Relaxed point defects in LuSc3S8Ag4 (P3m1)

Each is one defect in a periodic cell, named by the atoms that it adds and removes. Nearby atoms may have rearranged, and its site needn't be the most stable one. Unless it was free, the lattice is the bulk crystal's, which may come from another functional.

One S vacancy (Ag12Lu3S23Sc9, charge +2), relaxed in r2SCAN:
47
Lattice="7.6375 0 -6.7363 -3.8188 6.6143 -6.7363 3.8188 6.6143 6.7363" pbc="T T T"
Lu 3.808 6.613 -13.447
Ag 3.815 7.978 -9.885
Ag 1.919 5.617 -9.719
Ag 5.701 5.624 -9.698
S 3.808 4.422 -8.26
S 1.878 7.806 -8.192
S 5.762 7.815 -8.193
Sc 1.88 3.356 -6.772
Sc 5.754 3.354 -6.778
Sc -0.03 6.553 -6.771
Lu 3.822 6.625 -6.711
Sc 1.688 9.783 -6.52
Sc 5.957 9.792 -6.528
S 7.608 2.281 -5.393
S 3.824 2.381 -5.369
S -1.865 5.448 -5.393
S 1.841 5.492 -5.392
S 5.813 5.488 -5.397
S -0.16 8.723 -5.364
S 7.795 8.714 -5.371
S 3.825 8.943 -5.427
S 5.617 12.057 -5.427
Ag 5.007 5.916 -3.147
Ag -0.091 2.136 -2.961
Ag 3.742 2.155 -2.977
Ag 2.013 5.476 -2.961
Ag 0.1 8.792 -2.974
Ag 3.918 8.756 -2.983
Ag 7.62 8.917 -2.98
Ag 1.806 12.101 -2.98
S 1.9 1.09 -1.519
S 3.889 4.324 -1.453
S -0.003 4.403 -1.534
S 1.93 7.71 -1.523
S 5.826 7.689 -1.458
S 9.437 7.688 -1.454
S -0.072 10.953 -1.46
S 3.813 11.022 -1.543
Sc 1.851 3.299 -0.035
Sc 0.032 6.563 -0.046
Lu 3.832 6.598 0.026
Sc 1.975 9.915 -0.037
Sc 7.638 6.865 0.216
S 1.854 5.444 1.339
S 5.839 5.435 1.311
S 3.846 8.879 1.344
Ag 2.616 5.938 3.586

One Ag vacancy (Ag11Lu3S24Sc9, charge -1), loosely relaxed in r2SCAN:
47
Lattice="7.6375 0 -6.7363 -3.8188 6.6143 -6.7363 3.8188 6.6143 6.7363" pbc="T T T"
Ag 1.899 5.516 -9.678
Ag 5.718 5.528 -9.678
Ag 3.774 8.919 -9.686
S 3.82 4.357 -8.246
S 1.874 7.721 -8.231
S 5.741 7.739 -8.248
Sc 5.752 3.356 -6.699
Sc 0.018 6.592 -6.73
Lu 3.833 6.597 -6.716
Sc 7.596 6.583 -6.706
Sc 5.683 9.937 -6.748
S 3.827 2.192 -5.431
S 7.657 2.255 -5.384
S -1.861 5.469 -5.384
S 1.86 5.462 -5.384
S 5.767 5.484 -5.363
S 0.01 8.802 -5.424
S 7.622 8.817 -5.44
S 3.809 8.869 -5.381
S 5.675 12.095 -5.378
Ag 3.843 2.315 -3.019
Ag 2.03 5.498 -2.955
Ag 3.898 8.745 -2.951
Ag 7.554 8.75 -3.024
Ag 0.009 8.841 -3.007
Ag 0.014 2.183 -2.942
Ag 9.452 5.517 -2.943
Ag 1.891 12.144 -2.941
S 1.959 1.117 -1.492
S 0.013 4.415 -1.482
S 3.835 4.373 -1.471
S 7.612 4.421 -1.451
S 1.867 7.73 -1.496
S 5.76 7.713 -1.474
S 9.519 7.747 -1.495
S -0.015 10.995 -1.496
S 3.806 11.002 -1.468
Lu -0.001 0.004 -0.003
Sc 1.939 3.324 -0.005
Sc 5.735 3.315 -0.017
Lu 3.824 6.608 -0.016
Sc 7.627 6.604 -0.021
Sc 1.899 9.903 0.002
Sc 5.733 9.883 -0.01
S 1.866 5.48 1.357
S 5.779 5.474 1.367
S 3.815 8.868 1.359

One Lu vacancy (Ag12Lu2S24Sc9, charge -3), relaxed in r2SCAN:
47
Lattice="7.6375 0 -6.7363 -3.8188 6.6143 -6.7363 3.8188 6.6143 6.7363" pbc="T T T"
Ag 1.847 5.518 -9.659
Ag 5.714 5.493 -9.659
Ag 3.849 8.845 -9.664
S 3.79 4.354 -8.254
S 5.777 7.722 -8.253
S 1.871 7.754 -8.252
Lu 3.816 6.608 -6.814
Sc 5.83 3.236 -6.694
Sc -0.104 6.547 -6.696
Sc 5.727 10.036 -6.707
S 3.819 2.224 -5.438
S 1.888 5.463 -5.405
S 5.773 5.496 -5.41
S 0.025 8.79 -5.44
S 7.602 8.796 -5.444
S 3.798 8.852 -5.412
S 7.643 2.277 -5.343
S -1.83 5.449 -5.334
S 5.647 12.077 -5.34
Ag 3.54 2.015 -3.069
Ag 7.925 8.71 -3.075
Ag -0.025 9.168 -3.079
Ag 1.971 5.536 -2.969
Ag 5.639 5.584 -2.977
Ag 3.799 8.772 -2.974
S 3.833 4.343 -1.53
S 0.024 4.367 -1.476
S 7.641 4.451 -1.479
S 1.843 7.725 -1.533
S 5.758 7.764 -1.531
S 3.765 11.007 -1.467
S 1.953 1.11 -1.417
S 9.494 7.749 -1.432
S -0.013 10.976 -1.42
Lu 3.819 6.609 -0.087
Sc 5.742 3.307 -0.044
Sc 0 6.59 -0.045
Sc 5.711 9.924 -0.04
Sc 1.835 3.223 0.057
Sc 7.745 6.584 0.057
Sc 1.873 10.015 0.063
S 1.868 5.498 1.343
S 5.753 5.471 1.338
S 3.827 8.845 1.341
Ag 2.273 5.729 3.744
Ag 5.309 5.751 3.724
Ag 3.818 8.394 3.747

One Sc vacancy (Ag12Lu3S24Sc8, charge -3), loosely relaxed in r2SCAN:
47
Lattice="7.6375 0 -6.7363 -3.8188 6.6143 -6.7363 3.8188 6.6143 6.7363" pbc="T T T"
Ag 1.921 5.518 -9.717
Ag 5.727 5.505 -9.721
Ag 3.757 8.797 -9.646
S 3.77 4.37 -8.235
S 1.834 7.71 -8.241
S 5.743 7.759 -8.24
Lu 3.816 6.609 -6.765
Sc 5.721 9.925 -6.786
Sc 5.828 3.286 -6.673
Sc -0.013 6.677 -6.685
Sc 1.845 9.862 -6.727
S 7.633 8.839 -5.457
S 3.796 2.188 -5.438
S -1.883 5.462 -5.402
S 1.876 5.458 -5.369
S 5.782 5.502 -5.389
S 0.098 8.755 -5.391
S 3.854 8.861 -5.4
S 5.677 12.077 -5.412
S 7.551 2.229 -5.32
Ag 3.408 2.446 -3.054
Ag 0.38 2.439 -2.952
Ag 5.631 5.526 -2.986
Ag 0.055 8.763 -2.995
Ag 3.826 8.831 -2.967
Ag 7.652 8.845 -3.04
Ag 1.849 12.245 -3.007
Ag 1.9 5.078 -2.938
Ag 9.615 5.582 -2.918
S 1.959 1.003 -1.511
S 3.943 4.401 -1.514
S 7.667 4.426 -1.476
S -0.142 4.488 -1.489
S 1.908 7.7 -1.498
S 5.772 7.74 -1.493
S 9.517 7.78 -1.503
S 0.005 10.959 -1.491
S 3.813 10.991 -1.474
Lu 0.016 0.091 0.001
Sc 0.082 6.548 0.035
Lu 3.773 6.522 0.039
Sc 7.657 6.608 -0.034
Sc 1.927 9.899 -0.025
Sc 5.711 9.914 -0.021
S 5.817 5.444 1.334
S 1.836 5.551 1.414
S 3.82 8.859 1.365

One Sc vacancy (Ag12Lu3S24Sc8, charge -2, atomic moments summing to 0.8 μB), loosely relaxed in r2SCAN:
47
Lattice="7.6375 0 -6.7363 -3.8188 6.6143 -6.7363 3.8188 6.6143 6.7363" pbc="T T T"
Ag 1.91 5.509 -9.711
Ag 5.711 5.526 -9.707
Ag 3.741 8.781 -9.659
S 5.735 7.756 -8.263
S 3.773 4.372 -8.243
S 1.839 7.708 -8.242
Lu 3.818 6.61 -6.754
Sc 5.724 9.935 -6.777
Sc 5.794 3.287 -6.662
Sc 0 6.671 -6.684
Sc 1.864 9.87 -6.728
S 7.634 8.841 -5.464
S 3.79 2.181 -5.421
S -1.871 5.465 -5.393
S 1.879 5.454 -5.361
S 5.783 5.504 -5.387
S 0.098 8.76 -5.394
S 3.859 8.862 -5.4
S 5.681 12.088 -5.41
S 7.564 2.248 -5.334
Ag 3.413 2.428 -3.03
Ag 5.657 5.521 -2.977
Ag 0.061 8.795 -2.993
Ag 3.824 8.831 -2.964
Ag 7.67 8.838 -3.04
Ag 1.852 12.226 -2.995
Ag 0.374 2.431 -2.94
Ag 1.902 5.088 -2.926
Ag 9.563 5.578 -2.926
S 1.952 0.996 -1.513
S 3.945 4.395 -1.528
S 7.667 4.416 -1.485
S -0.15 4.481 -1.509
S 1.908 7.697 -1.504
S 5.774 7.735 -1.503
S 9.521 7.775 -1.5
S 0.005 10.971 -1.511
S 3.811 10.991 -1.474
Lu 0.017 0.081 0.013
Lu 3.79 6.527 0.031
Sc 0.074 6.562 0.029
Sc 7.654 6.61 -0.032
Sc 1.926 9.903 -0.024
Sc 5.719 9.912 -0.023
S 5.813 5.444 1.339
S 1.84 5.549 1.398
S 3.822 8.856 1.364

One interstitial S atom (Ag12Lu3S25Sc9, charge -2), relaxed in r2SCAN:
49
Lattice="7.6375 0 -6.7363 -3.8188 6.6143 -6.7363 3.8188 6.6143 6.7363" pbc="T T T"
Lu 3.826 6.613 -12.88
S 3.824 6.615 -10.092
Ag 5.821 5.09 -9.716
Ag 1.482 5.663 -9.72
Ag 4.17 9.113 -9.716
S 3.748 4.041 -8.174
S 6.075 7.854 -8.159
S 1.622 7.957 -8.165
Lu 3.812 6.608 -7.395
Sc 5.725 3.331 -6.791
Sc 0.021 6.603 -6.787
Sc 5.704 9.906 -6.773
Sc 1.921 3.267 -6.655
Sc 7.662 6.638 -6.646
Sc 1.875 9.935 -6.648
S 1.992 5.54 -5.566
S 5.653 5.563 -5.565
S 3.802 8.719 -5.56
S 3.832 2.157 -5.391
S 7.643 2.537 -5.441
S -1.623 5.328 -5.444
S -0.049 8.818 -5.389
S 7.666 8.854 -5.383
S 5.437 11.973 -5.444
Ag 5.31 5.722 -3.166
Ag 2.3 5.775 -3.17
Ag 3.858 8.403 -3.151
Ag 3.542 1.625 -3.083
Ag 8.325 8.89 -3.093
Ag -0.347 9.363 -3.086
Ag -0.148 2.311 -2.926
Ag 9.543 5.314 -2.916
Ag 2.084 12.225 -2.922
S 3.793 4.364 -1.528
S 7.527 4.423 -1.507
S 0.066 4.494 -1.509
S 1.881 7.748 -1.526
S 5.769 7.712 -1.527
S 3.85 10.915 -1.52
S 1.772 1.075 -1.331
S 9.638 7.62 -1.33
S 0.036 11.153 -1.327
Sc 1.916 3.353 -0.058
Lu 3.816 6.605 -0.065
Sc 7.595 6.602 -0.064
Sc 1.935 9.887 -0.07
S 1.906 5.51 1.388
S 5.725 5.508 1.386
S 3.819 8.814 1.374

One interstitial S atom (Ag12Lu3S25Sc9, charge -1, atomic moments summing to 0.8 μB), relaxed in r2SCAN:
49
Lattice="7.6375 0 -6.7363 -3.8188 6.6143 -6.7363 3.8188 6.6143 6.7363" pbc="T T T"
Lu 3.836 6.594 -12.938
S 3.816 6.565 -10.13
Ag 5.752 4.995 -9.727
Ag 1.39 5.684 -9.749
Ag 4.084 9.053 -9.679
S 3.808 4.091 -8.212
S 6.017 7.851 -8.195
S 1.685 7.956 -8.21
Lu 3.819 6.614 -7.296
Sc 0.045 6.614 -6.779
Sc 5.705 9.911 -6.759
Sc 5.733 3.332 -6.739
Sc 7.661 6.643 -6.671
Sc 1.901 9.952 -6.666
S 2.006 5.533 -5.556
S 5.665 5.575 -5.54
S 3.802 8.727 -5.543
S 3.821 2.175 -5.404
S 7.654 2.482 -5.371
S -1.621 5.337 -5.41
S -0.02 8.828 -5.404
S 7.665 8.852 -5.392
S 5.448 11.989 -5.449
Ag 2.285 5.762 -3.15
Ag 3.525 1.695 -3.073
Ag 5.334 5.712 -3.133
Ag 3.839 8.41 -3.134
Ag 8.294 8.774 -3.088
Ag -0.343 9.366 -3.094
Ag -0.108 2.285 -2.94
Ag 9.566 5.381 -2.924
Ag 2.052 12.231 -2.938
S 3.795 4.361 -1.522
S 7.555 4.445 -1.532
S 0.054 4.467 -1.488
S 1.865 7.749 -1.533
S 5.777 7.734 -1.538
S 3.84 10.941 -1.503
S 1.79 1.076 -1.324
S 9.656 7.637 -1.316
S 0.043 11.145 -1.335
Lu 3.815 6.621 -0.071
Sc 7.602 6.616 -0.07
Sc 1.935 9.88 -0.059
Sc 1.929 3.35 -0.036
Sc 5.73 9.889 0.045
S 1.901 5.516 1.369
S 5.728 5.522 1.359
S 3.838 8.829 1.358

One interstitial Ag atom (Ag13Lu3S24Sc9, charge +1), relaxed in r2SCAN:
49
Lattice="7.6375 0 -6.7363 -3.8188 6.6143 -6.7363 3.8188 6.6143 6.7363" pbc="T T T"
Ag 2.596 5.873 -9.878
Ag 3.793 8.764 -9.692
Ag 5.629 5.503 -9.649
S 3.789 4.336 -8.201
S 1.856 7.702 -8.226
S 5.759 7.722 -8.249
Sc 5.752 9.906 -6.817
Sc 1.883 3.313 -6.673
Sc 5.742 3.307 -6.733
Lu -3.788 6.618 -6.74
Sc 0.007 6.578 -6.678
Lu 3.824 6.583 -6.73
S 3.833 2.166 -5.443
S 7.644 2.263 -5.384
S 5.793 5.463 -5.376
S 0.019 8.834 -5.447
S 7.605 8.815 -5.445
S 3.82 8.888 -5.42
S 5.668 12.081 -5.423
S -1.862 5.483 -5.33
S 1.871 5.476 -5.328
Ag 3.82 11.033 -3.785
Ag 3.797 8.065 -3.128
Ag 3.874 2.259 -3.035
Ag 9.611 5.524 -2.957
Ag 5.67 5.603 -2.957
Ag 7.69 8.782 -3.037
Ag -0.082 8.85 -3.039
Ag 0.054 2.155 -2.908
Ag 1.929 5.608 -2.907
S 1.984 1.114 -1.474
S -0.005 4.406 -1.478
S 3.81 4.374 -1.516
S 7.631 4.406 -1.499
S 9.522 7.733 -1.508
S 1.858 7.774 -1.467
S 5.756 7.769 -1.488
S 0.031 10.973 -1.493
S 3.817 11.019 -1.355
Sc 5.706 3.284 -0.079
Sc 7.634 6.634 -0.073
Sc 1.901 3.307 -0.004
Sc 0.001 6.594 0.001
Lu 3.802 6.622 -0.004
Sc 1.934 9.934 0.063
S 5.791 5.465 1.318
S 1.852 5.47 1.353
S 3.816 8.856 1.407
Ag 5.045 5.939 3.591

One interstitial Lu atom (Ag12Lu4S24Sc9, charge +3), loosely relaxed in r2SCAN:
49
Lattice="7.6375 0 -6.7363 -3.8188 6.6143 -6.7363 3.8188 6.6143 6.7363" pbc="T T T"
Ag 5.789 5.237 -9.6
S 3.811 4.412 -8.153
S 1.89 7.673 -8.191
S 5.757 7.741 -8.124
Sc 5.735 3.301 -6.722
Sc 0.017 6.579 -6.72
Sc 5.75 9.932 -6.742
Lu 3.816 6.64 -6.623
S 3.807 2.196 -5.394
S 7.665 2.223 -5.351
S 1.84 5.428 -5.366
S 7.62 8.806 -5.367
S 5.737 12.073 -5.373
S -1.831 5.494 -5.293
S 5.825 5.499 -5.349
S 0.163 8.864 -5.224
S 3.73 8.945 -5.197
Ag 5.517 7.783 -3.852
Ag -1.78 7.929 -3.871
Lu 1.929 9.914 -3.347
Ag 4.146 2.365 -3.009
Ag -0.498 2.488 -2.97
Ag 7.175 2.468 -2.992
Ag 5.712 5.071 -2.961
Ag 1.668 5.737 -2.96
Ag 7.96 9.043 -2.981
Ag 5.651 11.8 -2.958
S 3.779 4.381 -1.46
S 1.911 7.846 -1.54
S 0.102 10.899 -1.542
S 3.711 10.974 -1.51
S 2.015 1.16 -1.363
S 0.074 4.39 -1.372
S 7.688 4.428 -1.434
S 5.801 7.703 -1.387
S 9.504 7.686 -1.415
Sc 5.738 3.3 -0.176
Sc 0.043 6.634 -0.036
Lu 3.821 6.608 0.004
Sc 5.711 9.918 -0.039
Lu 0.056 13.18 -0.033
Sc 1.975 3.304 0.127
Sc 7.637 6.574 0.1
Sc 1.926 9.913 0.149
S 1.858 5.518 1.382
S 3.867 8.85 1.422
S 5.761 5.357 1.535
Ag 5.621 7.486 2.913
Ag 2.224 5.573 3.782

One interstitial Sc atom (Ag12Lu3S24Sc10, charge +3), loosely relaxed in r2SCAN:
49
Lattice="7.6375 0 -6.7363 -3.8188 6.6143 -6.7363 3.8188 6.6143 6.7363" pbc="T T T"
Ag 5.866 5.359 -9.618
S 3.847 4.44 -8.132
S 1.899 7.681 -8.146
S 5.743 7.727 -8.096
Sc 5.761 9.932 -6.751
Sc 5.74 3.288 -6.705
Sc 0.025 6.565 -6.73
Lu 3.799 6.651 -6.568
S 3.808 2.188 -5.395
S 7.683 2.207 -5.351
S 1.831 5.401 -5.364
S 7.648 8.813 -5.38
S 5.76 12.069 -5.386
S -1.837 5.475 -5.325
S 5.834 5.493 -5.331
S 0.186 8.863 -5.16
S 3.716 8.959 -5.123
Ag 5.552 7.755 -3.889
Ag -1.792 8.097 -3.805
Sc 1.942 9.901 -3.354
Ag 4.077 2.312 -2.992
Ag 7.075 2.468 -3.018
Ag -0.569 2.554 -3.017
Ag 1.448 5.815 -3.006
Ag 7.896 9.107 -2.98
Ag 5.719 11.458 -3.038
Ag 5.71 5.076 -2.932
S 1.927 7.86 -1.591
S 0.128 10.889 -1.593
S 3.705 10.968 -1.573
S 0.08 4.376 -1.352
S 3.791 4.361 -1.436
S 7.689 4.406 -1.417
S 5.816 7.689 -1.395
S 9.501 7.7 -1.426
S 2.028 1.171 -1.347
Sc 5.744 3.299 -0.135
Sc 5.725 9.909 -0.056
Lu 0.059 13.177 -0.055
Sc 0.042 6.632 -0.037
Lu 3.831 6.589 -0.001
Sc 7.649 6.558 0.099
Sc 1.947 9.908 0.089
Sc 2.004 3.307 0.153
S 1.855 5.529 1.384
S 3.872 8.846 1.396
S 5.776 5.345 1.578
Ag 5.506 7.453 2.95
Ag 2.387 5.702 3.74

One interstitial Sc atom (Ag12Lu3S24Sc10, charge +2, atomic moments summing to 0.7 μB), loosely relaxed in r2SCAN:
49
Lattice="7.6375 0 -6.7363 -3.8188 6.6143 -6.7363 3.8188 6.6143 6.7363" pbc="T T T"
Ag 5.876 5.33 -9.634
S 3.857 4.448 -8.122
S 1.907 7.693 -8.131
S 5.747 7.726 -8.094
Sc 5.732 3.292 -6.693
Sc 0.031 6.574 -6.72
Sc 5.764 9.938 -6.736
Lu 3.802 6.66 -6.567
S 3.803 2.198 -5.389
S 7.669 2.195 -5.353
S 1.841 5.398 -5.359
S 7.675 8.817 -5.389
S 5.746 12.087 -5.376
S -1.834 5.453 -5.339
S 5.84 5.491 -5.331
S 0.15 8.833 -5.158
S 3.765 8.945 -5.147
Ag 5.592 7.755 -3.891
Ag -1.816 8.042 -3.817
Sc 1.95 9.91 -3.337
Ag 4.088 2.316 -2.987
Ag -0.563 2.54 -3.019
Ag 7.081 2.469 -3.011
Ag 1.408 5.782 -3.01
Ag 7.923 9.131 -2.993
Ag 5.752 11.457 -3.043
Ag 5.703 5.068 -2.932
S 1.927 7.8 -1.591
S 0.075 10.903 -1.603
S 3.756 11.006 -1.564
S 2.02 1.164 -1.353
S 3.799 4.354 -1.415
S 7.677 4.411 -1.4
S 5.811 7.695 -1.398
S 9.489 7.712 -1.407
S 0.071 4.356 -1.335
Sc 1.933 9.911 -0.05
Sc 5.703 9.916 -0.062
Lu 0.055 13.148 -0.058
Sc 5.748 3.3 -0.037
Sc 0.058 6.642 -0.04
Lu 3.829 6.597 -0.001
Sc 7.627 6.557 0.107
Sc 2.022 3.29 0.162
S 1.858 5.521 1.385
S 3.843 8.871 1.378
S 5.768 5.389 1.576
Ag 5.499 7.498 2.934
Ag 2.373 5.739 3.734

S in place of one Ag atom (Ag11Lu3S25Sc9, charge +3), loosely relaxed in r2SCAN:
48
Lattice="7.6375 0 -6.7363 -3.8188 6.6143 -6.7363 3.8188 6.6143 6.7363" pbc="T T T"
Lu 3.832 6.803 -13.137
Ag 5.429 5.824 -9.665
Ag 1.918 5.578 -9.642
Ag 3.76 8.5 -9.636
S 3.807 4.341 -8.238
S 1.76 7.72 -8.166
S 5.726 7.812 -8.099
Sc 1.986 3.255 -6.705
Sc 5.717 3.384 -6.709
Sc 0.002 6.427 -6.677
Lu 3.766 6.586 -6.703
Sc 7.594 6.66 -6.702
Sc 5.552 9.81 -6.478
S 3.886 2.169 -5.427
S -0.003 8.949 -5.423
S 7.633 8.871 -5.388
S 5.697 12.051 -5.351
S 7.668 2.467 -5.269
S -1.881 5.404 -5.31
S 1.848 5.414 -5.317
S 5.758 5.507 -5.344
S 3.644 8.856 -5.303
S 0.01 9.126 -3.384
Ag 3.468 1.99 -3.063
Ag 9.258 5.758 -3.058
Ag 2.34 12.196 -3.058
Ag 7.867 8.666 -2.97
Ag 0.269 2.325 -2.874
Ag 5.734 5.489 -2.903
Ag 1.942 5.63 -2.88
Ag 3.77 8.464 -2.915
S 0.042 10.963 -2.748
S 3.805 4.308 -1.581
S 5.84 7.743 -1.555
S 7.768 4.36 -1.49
S -0.073 4.488 -1.522
S 9.68 7.683 -1.435
S 1.86 7.803 -1.386
S 3.763 10.949 -1.393
S 1.919 1.038 -1.325
Sc 5.807 3.391 -0.17
Sc 1.781 3.451 -0.146
Lu 3.875 6.577 -0.087
Sc 7.705 6.607 -0.058
Sc 2.101 9.771 0.261
S 1.875 5.503 1.284
S 5.836 5.473 1.27
S 3.958 8.737 1.447

S in place of one Ag atom (Ag11Lu3S25Sc9, charge +1), loosely relaxed in r2SCAN:
48
Lattice="7.6375 0 -6.7363 -3.8188 6.6143 -6.7363 3.8188 6.6143 6.7363" pbc="T T T"
Ag 5.607 5.595 -9.727
Ag 1.906 5.454 -9.631
Ag 3.911 8.919 -9.605
S 1.891 7.749 -8.314
S 3.84 4.346 -8.205
S 5.83 7.691 -8.207
Sc 5.638 3.13 -6.781
Sc 0.022 6.625 -6.809
Lu 3.786 6.615 -6.802
Sc 5.749 9.912 -6.708
Sc 1.894 3.337 -6.606
S 0.025 8.907 -5.572
S -1.81 5.486 -5.398
S 1.869 5.555 -5.365
S 7.667 8.759 -5.398
S 3.83 8.857 -5.404
S 3.82 2.174 -5.331
S 7.547 2.156 -5.306
S 5.699 5.326 -5.317
S 5.738 12.047 -5.32
S 5.329 5.96 -3.331
Ag 9.583 5.142 -3.053
Ag -0.005 8.776 -3.134
Ag 1.235 5.795 -3.041
Ag 4.016 8.613 -2.966
Ag 7.732 8.823 -2.991
Ag -0.19 2.225 -2.901
Ag 3.721 2.379 -2.899
Ag 1.96 12.124 -2.909
S 4.267 4.678 -2.013
S 1.911 1.174 -1.516
S 9.491 7.628 -1.476
S 1.919 7.726 -1.499
S 0.044 10.927 -1.508
S 3.832 10.986 -1.45
S -0.049 4.374 -1.365
S 7.746 4.432 -1.409
S 5.871 7.857 -1.288
Sc 5.865 3.325 -0.092
Sc 0.11 6.627 0
Lu 3.907 6.66 -0.004
Sc 1.934 9.918 0.025
Lu 0.001 13.145 -0.014
Sc 1.709 3.185 0.142
Sc 7.656 6.56 0.132
S 1.943 5.43 1.281
S 5.76 5.409 1.379
S 3.807 8.863 1.416

S in place of one Ag atom (Ag11Lu3S25Sc9, charge +2, atomic moments summing to 0.7 μB), loosely relaxed in r2SCAN:
48
Lattice="7.6375 0 -6.7363 -3.8188 6.6143 -6.7363 3.8188 6.6143 6.7363" pbc="T T T"
Ag 5.692 5.529 -9.718
Ag 1.959 5.479 -9.625
Ag 3.952 8.903 -9.611
S 1.924 7.759 -8.276
S 3.85 4.376 -8.175
S 5.827 7.685 -8.173
Sc 5.632 3.082 -6.78
Sc 0.008 6.647 -6.798
Lu 3.799 6.638 -6.766
Sc 2.107 9.905 -6.745
Sc 5.767 9.919 -6.681
Sc 1.897 3.347 -6.637
S 0.028 8.924 -5.572
S -1.812 5.49 -5.402
S 1.864 5.561 -5.367
S 7.679 8.785 -5.378
S 7.529 2.149 -5.295
S 3.796 2.165 -5.347
S 5.756 5.295 -5.262
S 3.873 8.843 -5.332
S 5.735 12.066 -5.32
S 5.162 5.979 -3.403
Ag 9.566 4.716 -3.151
Ag 1.091 5.849 -3.08
Ag -0.115 8.784 -3.137
Ag 7.831 8.846 -2.971
Ag -0.203 2.211 -2.911
Ag 3.791 2.276 -2.913
Ag 3.956 8.809 -2.882
Ag 1.901 12.177 -2.92
S 4.284 4.676 -2.11
S 1.92 1.204 -1.53
S 9.5 7.608 -1.474
S 1.923 7.723 -1.52
S 0.041 10.942 -1.493
S 3.822 11.038 -1.47
S 7.729 4.436 -1.408
S 5.858 7.856 -1.357
S -0.076 4.389 -1.335
Sc 0.148 6.674 -0.009
Lu 3.915 6.694 0.004
Sc 1.943 9.922 0.02
Lu 0.018 13.164 -0.01
Sc 7.657 6.563 0.103
Sc 1.682 3.175 0.152
S 1.955 5.439 1.27
S 5.761 5.415 1.361
S 3.82 8.882 1.403

S in place of one Lu atom (Ag12Lu2S25Sc9, charge +1), loosely relaxed in r2SCAN:
48
Lattice="7.6375 0 -6.7363 -3.8188 6.6143 -6.7363 3.8188 6.6143 6.7363" pbc="T T T"
S 3.822 6.621 -12.895
Ag 5.657 5.415 -9.65
Ag 1.852 5.683 -9.663
Ag 3.903 8.752 -9.65
S 3.74 4.417 -8.202
S 5.767 7.67 -8.199
S 1.922 7.791 -8.177
Sc 5.624 3.27 -6.875
Sc 5.823 9.862 -6.868
Sc 0.018 6.726 -6.839
Sc 1.839 3.352 -6.69
Sc 7.641 6.533 -6.686
Sc 1.988 9.973 -6.679
Lu 3.83 6.62 -6.599
S 3.806 2.201 -5.457
S 7.649 8.804 -5.454
S 7.638 1.961 -5.352
S 5.802 5.351 -5.355
S 0.017 8.84 -5.433
S 3.93 8.968 -5.356
S 5.953 12.255 -5.357
S 1.748 5.53 -5.349
S -2.119 5.64 -5.348
Ag 0.061 2.005 -2.971
Ag 3.629 2.177 -3.037
Ag 9.671 5.622 -2.957
Ag 7.742 8.796 -3.021
Ag 0.019 8.932 -3.007
Ag 1.745 12.233 -2.971
Ag 1.938 5.347 -2.927
Ag 5.853 5.598 -2.933
Ag 3.69 8.914 -2.931
S 1.961 1.129 -1.488
S -0.024 4.363 -1.466
S 3.89 4.392 -1.5
S 7.7 4.415 -1.472
S 1.869 7.665 -1.514
S 5.708 7.782 -1.518
S 9.495 7.767 -1.532
S -0.001 10.965 -1.528
S 3.79 11.084 -1.464
Sc 7.618 6.722 -0.184
Sc 1.829 9.857 -0.168
Sc 2.021 3.278 -0.146
Lu 3.825 6.625 0.075
S 1.854 5.358 1.358
S 5.911 5.546 1.352
S 3.718 8.959 1.357

S in place of one Lu atom (Ag12Lu2S25Sc9, charge -1), loosely relaxed in r2SCAN:
48
Lattice="7.6375 0 -6.7363 -3.8188 6.6143 -6.7363 3.8188 6.6143 6.7363" pbc="T T T"
S 3.674 6.65 -12.2
Ag 0.938 6.043 -9.827
Ag 5.754 5.472 -9.566
S 3.747 4.443 -8.318
S 5.816 7.753 -8.276
S 1.925 7.728 -8.17
Sc 5.655 3.298 -6.959
Lu 3.9 6.622 -6.773
Sc 5.858 9.907 -6.825
Sc 1.989 9.894 -6.745
Sc 0.056 6.53 -6.604
S 3.843 2.196 -5.508
S 2.03 5.432 -5.365
S 5.835 5.392 -5.446
S 0.068 8.795 -5.364
S 7.659 8.78 -5.433
S 3.935 8.913 -5.408
S 7.444 2.136 -5.344
S 5.634 12.309 -5.349
S -1.444 5.235 -5.19
Ag 3.225 2.041 -3.165
Ag 5.82 5.466 -2.996
Ag 7.731 8.849 -3.014
Ag 3.571 8.926 -3.003
Ag -0.059 9.284 -3.006
Ag 7.378 2.411 -2.929
Ag 1.955 5.472 -2.921
S 5.685 7.733 -1.634
S 9.502 7.76 -1.59
S 0.077 4.317 -1.461
S 3.878 4.28 -1.523
S 7.731 4.438 -1.484
S 1.876 7.684 -1.512
S 3.827 10.997 -1.444
S 1.976 1.028 -1.305
S 0.088 11.068 -1.332
Sc 7.623 6.71 -0.258
Lu 3.83 6.568 -0.073
Sc 5.756 9.924 -0.058
Sc 1.996 3.21 -0.036
Sc 0.035 6.573 -0.037
Sc 1.963 9.939 0.068
S 1.885 5.394 1.336
S 5.866 5.488 1.275
S 3.916 8.768 1.323
Ag 2.446 5.652 3.708
Ag 5.492 5.795 3.678
Ag 3.974 8.461 3.76
